Relaxed structures: F-43m InP(110) on Fm-3m Ba2MgWO6(110)

2 cells of InP(110) on 1 of Ba2MgWO6(110), with [001] along [1-10]; the film is strained by −3.0% and −3.0% in the plane and +2.5% along its normal. The learned potential PET-MAD placed the film on the substrate, for up to three pairs of terminations. DFT then relaxed up to 6 Å on each side of the interface, with the rest of the substrate held and the rest of the film rigid, and the same atoms of each slab alone.

The interface (14 Ba, 22 In, 7 Mg, 42 O, 22 P and 7 W atoms), relaxed in r2SCAN+rVV10:
114
Lattice="5.7104 0 0 0 8.0757 0 0 0 57.6" pbc="T T F"
O 1.409 4.038 7.1
O 4.299 4.038 7.1
W 5.709 4.04 8.203
O 5.707 2.029 8.349
O 5.709 6.047 8.346
Ba 2.855 2.199 8.384
Ba 2.856 5.879 8.386
Mg 5.709 0.002 8.676
O 1.367 4.038 9.756
O 4.342 4.039 9.755
O 1.541 8.074 9.825
O 4.168 8.073 9.825
O 2.855 1.92 11.237
Ba 0.001 2.101 11.197
Mg 2.855 4.038 11.213
Ba 0 5.977 11.198
O 2.853 6.156 11.239
W 2.856 0.001 11.256
O 1.49 0 12.594
O 4.22 0 12.594
O 1.365 4.038 12.719
O 4.346 4.038 12.719
Mg 0 0 14.084
Ba 2.855 2.019 14.084
O 0 2.108 14.084
W 0 4.038 14.084
O 0 5.968 14.084
Ba 2.855 6.057 14.084
O 1.365 4.038 15.449
O 4.346 4.038 15.449
O 1.49 0 15.575
O 4.22 0 15.575
W 2.855 0 16.939
O 2.855 1.93 16.939
Ba 0 2.019 16.939
Mg 2.855 4.038 16.939
Ba 0 6.057 16.939
O 2.855 6.146 16.939
O 1.49 0 18.304
O 4.22 0 18.304
O 1.365 4.038 18.43
O 4.346 4.038 18.43
Mg 0 0 19.795
Ba 2.855 2.019 19.795
O 0 2.108 19.795
W 0 4.038 19.795
O 0 5.968 19.795
Ba 2.855 6.057 19.795
O 1.365 4.038 21.159
O 4.346 4.038 21.159
O 1.477 0 21.322
O 4.222 0 21.314
W 2.854 0 22.64
O 2.85 1.92 22.648
O 2.85 6.156 22.648
Ba 5.701 2.089 22.684
Mg 2.848 4.038 22.679
Ba 5.701 5.987 22.684
O 1.545 0 24.081
O 4.185 0 24.065
O 1.321 4.038 24.095
O 4.299 4.038 24.174
Mg 0.011 0 25.251
Ba 2.865 2.131 25.515
O 5.691 2.053 25.503
Ba 2.865 5.946 25.514
O 5.691 6.024 25.502
W 0.032 4.038 25.628
O 1.452 4.039 26.703
O 4.386 4.039 26.902
P 2.357 1.9 28.766
P 2.358 6.183 28.765
In 3.674 4.041 28.945
In 3.726 0.004 29.539
P 5.332 4.042 30.938
In 1.178 2.073 31.007
In 1.179 6.011 31.006
P 5.484 0.004 31.246
P 2.53 2.059 33.178
In 4.077 4.042 33.165
P 2.529 6.026 33.178
In 3.967 0.004 33.27
P 5.406 0.004 35.331
In 1.181 2.022 35.331
P 5.406 4.042 35.331
In 1.181 6.06 35.331
In 4.036 0.003 37.463
P 2.55 2.023 37.463
In 4.036 4.041 37.463
P 2.55 6.061 37.463
P 5.406 0.004 39.596
In 1.181 2.022 39.596
P 5.406 4.042 39.596
In 1.181 6.06 39.596
In 4.036 0.003 41.728
P 2.55 2.023 41.728
In 4.036 4.041 41.728
P 2.55 6.061 41.728
P 5.406 0.004 43.861
In 1.181 2.022 43.86
P 5.406 4.042 43.861
In 1.181 6.06 43.86
In 4.013 0.006 45.956
P 2.519 2.025 46.016
In 4.013 4.044 45.956
P 2.519 6.062 46.016
P 5.399 0.005 48.085
P 5.399 4.043 48.085
In 1.177 2.024 48.206
In 1.177 6.062 48.206
In 3.616 0.009 49.826
In 3.616 4.047 49.826
P 2.345 2.027 50.502
P 2.345 6.064 50.502

The strained slab of F-43m InP(110) alone (22 In and 22 P atoms), relaxed in r2SCAN+rVV10:
44
Lattice="5.7104 0 0 0 8.0757 0 0 0 35.84" pbc="T T F"
P 2.288 2.024 6.998
P 2.288 6.062 6.998
In 3.566 0.005 7.679
In 3.566 4.043 7.679
In 1.138 2.022 9.29
In 1.138 6.06 9.29
P 5.353 0.004 9.428
P 5.353 4.041 9.428
P 2.465 2.023 11.492
P 2.465 6.061 11.492
In 3.96 0.004 11.555
In 3.96 4.042 11.555
P 5.354 0.003 13.655
In 1.129 2.021 13.655
P 5.354 4.041 13.655
In 1.129 6.059 13.655
In 3.985 0.002 15.788
P 2.499 2.022 15.788
In 3.985 4.04 15.788
P 2.499 6.06 15.788
P 5.354 0.003 17.92
In 1.129 2.021 17.92
P 5.354 4.041 17.92
In 1.129 6.059 17.92
In 3.985 0.002 20.052
P 2.499 2.022 20.052
In 3.985 4.04 20.052
P 2.499 6.06 20.052
P 5.354 0.003 22.185
In 1.129 2.021 22.185
P 5.354 4.041 22.185
In 1.129 6.059 22.185
In 3.961 0.005 24.28
P 2.467 2.023 24.34
In 3.961 4.043 24.28
P 2.467 6.061 24.34
P 5.348 0.004 26.41
P 5.348 4.042 26.41
In 1.125 2.022 26.53
In 1.125 6.06 26.53
In 3.565 0.008 28.15
In 3.565 4.045 28.15
P 2.293 2.025 28.826
P 2.293 6.063 28.826
